Relaxed structures from a DFT study of HfCl4 adsorbed on bare Cu(100)

They can include metastable forms and reference structures, such as a clean host or a free molecule. Learned potentials proposed many of the starting structures, and made any amorphous part.

A slab (Cl4Cu64Hf), relaxed in r2SCAN+rVV10 with the first 32 atoms held:
69
Lattice="10.07 0 0 0 10.07 0 0 0 26" pbc="T T F"
Cu 1.259 1.259 5
Cu 3.776 1.259 5
Cu 6.294 1.259 5
Cu 8.811 1.259 5
Cu 1.259 3.776 5
Cu 3.776 3.776 5
Cu 6.294 3.776 5
Cu 8.811 3.776 5
Cu 1.259 6.294 5
Cu 3.776 6.294 5
Cu 6.294 6.294 5
Cu 8.811 6.294 5
Cu 1.259 8.811 5
Cu 3.776 8.811 5
Cu 6.294 8.811 5
Cu 8.811 8.811 5
Cu 0 0 6.78
Cu 2.518 0 6.78
Cu 5.035 0 6.78
Cu 7.553 0 6.78
Cu 0 2.518 6.78
Cu 2.518 2.518 6.78
Cu 5.035 2.518 6.78
Cu 7.553 2.518 6.78
Cu 0 5.035 6.78
Cu 2.518 5.035 6.78
Cu 5.035 5.035 6.78
Cu 7.553 5.035 6.78
Cu 0 7.553 6.78
Cu 2.518 7.553 6.78
Cu 5.035 7.553 6.78
Cu 7.553 7.553 6.78
Cu 1.257 1.263 8.568
Cu 3.777 1.26 8.573
Cu 6.294 1.259 8.57
Cu 8.813 1.26 8.559
Cu 1.26 3.777 8.554
Cu 3.793 3.769 8.554
Cu 6.294 3.776 8.581
Cu 8.816 3.774 8.569
Cu 1.254 6.311 8.556
Cu 3.8 6.319 8.621
Cu 6.28 6.286 8.602
Cu 8.812 6.294 8.572
Cu 1.26 8.811 8.582
Cu 3.768 8.796 8.605
Cu 6.277 8.794 8.583
Cu 8.811 8.812 8.57
Cu 2.514 0.039 10.299
Cu 5.036 0.015 10.305
Cu 10.056 0.015 10.294
Cu 0.002 2.519 10.306
Cu 2.514 2.541 10.303
Cu 5.036 2.479 10.327
Cu 7.57 2.502 10.294
Cu 0.024 5.032 10.302
Cu 2.516 5.032 10.278
Cu 7.592 5.031 10.298
Cu 7.568 7.554 10.304
Cu 10.031 7.553 10.323
Cu 7.55 10.068 10.29
Cu 5.026 4.995 10.366
Cu 2.475 7.544 10.376
Cu 5.053 7.57 10.432
Cl 5.317 4.311 12.632
Hf 3.444 5.939 12.586
Cl 1.823 7.808 12.655
Cl 5.169 7.656 12.822
Cl 2.229 4.705 14.137

A slab (Cl4Cu64Hf), relaxed in r2SCAN+rVV10 with the first 32 atoms held:
69
Lattice="10.07 0 0 0 10.07 0 0 0 26" pbc="T T F"
Cu 1.259 1.259 5
Cu 3.776 1.259 5
Cu 6.294 1.259 5
Cu 8.811 1.259 5
Cu 1.259 3.776 5
Cu 3.776 3.776 5
Cu 6.294 3.776 5
Cu 8.811 3.776 5
Cu 1.259 6.294 5
Cu 3.776 6.294 5
Cu 6.294 6.294 5
Cu 8.811 6.294 5
Cu 1.259 8.811 5
Cu 3.776 8.811 5
Cu 6.294 8.811 5
Cu 8.811 8.811 5
Cu 0 0 6.78
Cu 2.518 0 6.78
Cu 5.035 0 6.78
Cu 7.553 0 6.78
Cu 0 2.518 6.78
Cu 2.518 2.518 6.78
Cu 5.035 2.518 6.78
Cu 7.553 2.518 6.78
Cu 0 5.035 6.78
Cu 2.518 5.035 6.78
Cu 5.035 5.035 6.78
Cu 7.553 5.035 6.78
Cu 0 7.553 6.78
Cu 2.518 7.553 6.78
Cu 5.035 7.553 6.78
Cu 7.553 7.553 6.78
Cu 3.793 6.253 8.537
Cu 3.791 8.849 8.539
Cu 1.277 1.249 8.593
Cu 3.766 1.246 8.595
Cu 6.286 1.26 8.568
Cu 8.808 1.26 8.561
Cu 1.269 3.787 8.592
Cu 3.768 3.779 8.595
Cu 6.298 3.776 8.566
Cu 8.831 3.798 8.586
Cu 1.223 6.272 8.567
Cu 6.3 6.296 8.572
Cu 8.827 6.3 8.613
Cu 1.235 8.835 8.567
Cu 6.287 8.804 8.581
Cu 8.804 8.804 8.58
Cu 2.548 7.547 10.12
Cu 7.544 0.008 10.3
Cu 10.038 0.041 10.307
Cu 2.525 2.508 10.302
Cu 5.043 2.517 10.306
Cu 7.555 2.519 10.296
Cu 10.061 2.507 10.29
Cu 5.07 5.03 10.315
Cu 7.552 5.031 10.312
Cu 4.986 7.539 10.323
Cu 7.509 7.552 10.309
Cu 5.056 10.067 10.316
Cu 10.061 5.015 10.403
Cu 2.576 5.064 10.4
Cu 10.066 7.595 10.388
Cu 2.517 10.034 10.438
Cl 1.439 5.059 12.514
Hf 2.144 7.513 12.558
Cl 9.829 7.915 12.811
Cl 2.517 9.913 12.838
Cl 4.033 6.917 13.8

A slab (Cl4Cu64Hf), relaxed in rev-vdW-DF2 with the first 32 atoms held:
69
Lattice="10.204 0 0 0 10.204 0 0 0 26.3458" pbc="T T F"
Cu 1.276 1.276 5.066
Cu 3.826 1.276 5.066
Cu 6.378 1.276 5.066
Cu 8.928 1.276 5.066
Cu 1.276 3.826 5.066
Cu 3.826 3.826 5.066
Cu 6.378 3.826 5.066
Cu 8.928 3.826 5.066
Cu 1.276 6.378 5.066
Cu 3.826 6.378 5.066
Cu 6.378 6.378 5.066
Cu 8.928 6.378 5.066
Cu 1.276 8.928 5.066
Cu 3.826 8.928 5.066
Cu 6.378 8.928 5.066
Cu 8.928 8.928 5.066
Cu 0 0 6.87
Cu 2.551 0 6.87
Cu 5.102 0 6.87
Cu 7.653 0 6.87
Cu 0 2.551 6.87
Cu 2.551 2.551 6.87
Cu 5.102 2.551 6.87
Cu 7.653 2.551 6.87
Cu 0 5.102 6.87
Cu 2.551 5.102 6.87
Cu 5.102 5.102 6.87
Cu 7.653 5.102 6.87
Cu 0 7.653 6.87
Cu 2.551 7.653 6.87
Cu 5.102 7.653 6.87
Cu 7.653 7.653 6.87
Cu 1.278 1.277 8.675
Cu 3.842 1.28 8.704
Cu 6.363 1.28 8.704
Cu 8.927 1.277 8.675
Cu 1.281 3.842 8.704
Cu 3.79 3.789 8.659
Cu 6.416 3.789 8.658
Cu 8.925 3.842 8.704
Cu 1.281 6.363 8.704
Cu 3.79 6.415 8.659
Cu 6.416 6.415 8.658
Cu 8.925 6.363 8.704
Cu 1.278 8.927 8.675
Cu 3.842 8.923 8.705
Cu 6.363 8.923 8.704
Cu 8.927 8.927 8.676
Cu 5.103 5.101 10.171
Cu 0 0 10.43
Cu 2.545 0 10.438
Cu 7.66 0 10.438
Cu 0.001 2.545 10.438
Cu 2.525 2.525 10.443
Cu 7.68 2.525 10.443
Cu 0.003 5.102 10.446
Cu 0.001 7.66 10.438
Cu 2.525 7.679 10.444
Cu 7.68 7.679 10.443
Cu 5.102 10.202 10.446
Cu 5.103 2.585 10.56
Cu 2.589 5.102 10.562
Cu 7.62 5.102 10.56
Cu 5.103 7.615 10.562
Hf 5.118 5.088 12.627
Cl 5.119 2.667 13.017
Cl 2.699 5.087 13.024
Cl 7.539 5.088 13.016
Cl 5.118 7.507 13.023

A slab (Cl4Cu64Hf), relaxed in vdW-DF2 with the first 32 atoms held:
69
Lattice="10.6168 0 0 0 10.6168 0 0 0 27.4118" pbc="T T F"
Cu 1.327 1.327 5.271
Cu 3.981 1.327 5.271
Cu 6.636 1.327 5.271
Cu 9.289 1.327 5.271
Cu 1.327 3.981 5.271
Cu 3.981 3.981 5.271
Cu 6.636 3.981 5.271
Cu 9.289 3.981 5.271
Cu 1.327 6.636 5.271
Cu 3.981 6.636 5.271
Cu 6.636 6.636 5.271
Cu 9.289 6.636 5.271
Cu 1.327 9.289 5.271
Cu 3.981 9.289 5.271
Cu 6.636 9.289 5.271
Cu 9.289 9.289 5.271
Cu 0 0 7.148
Cu 2.655 0 7.148
Cu 5.308 0 7.148
Cu 7.963 0 7.148
Cu 0 2.655 7.148
Cu 2.655 2.655 7.148
Cu 5.308 2.655 7.148
Cu 7.963 2.655 7.148
Cu 0 5.308 7.148
Cu 2.655 5.308 7.148
Cu 5.308 5.308 7.148
Cu 7.963 5.308 7.148
Cu 0 7.963 7.148
Cu 2.655 7.963 7.148
Cu 5.308 7.963 7.148
Cu 7.963 7.963 7.148
Cu 1.324 1.325 9.019
Cu 3.996 1.338 9.048
Cu 6.621 1.338 9.048
Cu 9.293 1.325 9.019
Cu 1.338 3.997 9.048
Cu 3.96 3.96 9.022
Cu 6.657 3.96 9.022
Cu 9.279 3.996 9.049
Cu 1.338 6.621 9.048
Cu 9.279 6.621 9.048
Cu 3.96 6.657 9.022
Cu 6.657 6.657 9.022
Cu 1.324 9.293 9.019
Cu 3.996 9.279 9.049
Cu 6.621 9.279 9.048
Cu 9.293 9.293 9.019
Cu 5.309 5.309 10.691
Cu 0 0 10.845
Cu 5.309 0.001 10.844
Cu 2.619 2.62 10.838
Cu 7.997 2.62 10.838
Cu 0 5.309 10.844
Cu 2.619 7.998 10.838
Cu 7.997 7.998 10.838
Cu 2.649 0 10.85
Cu 7.968 0 10.85
Cu 0 2.649 10.85
Cu 0 7.968 10.85
Cu 5.309 2.656 10.952
Cu 2.656 5.309 10.953
Cu 7.961 5.309 10.952
Cu 5.309 7.961 10.953
Hf 5.304 5.313 13.269
Cl 5.305 2.856 13.619
Cl 2.848 5.311 13.62
Cl 7.761 5.312 13.619
Cl 5.307 7.769 13.619
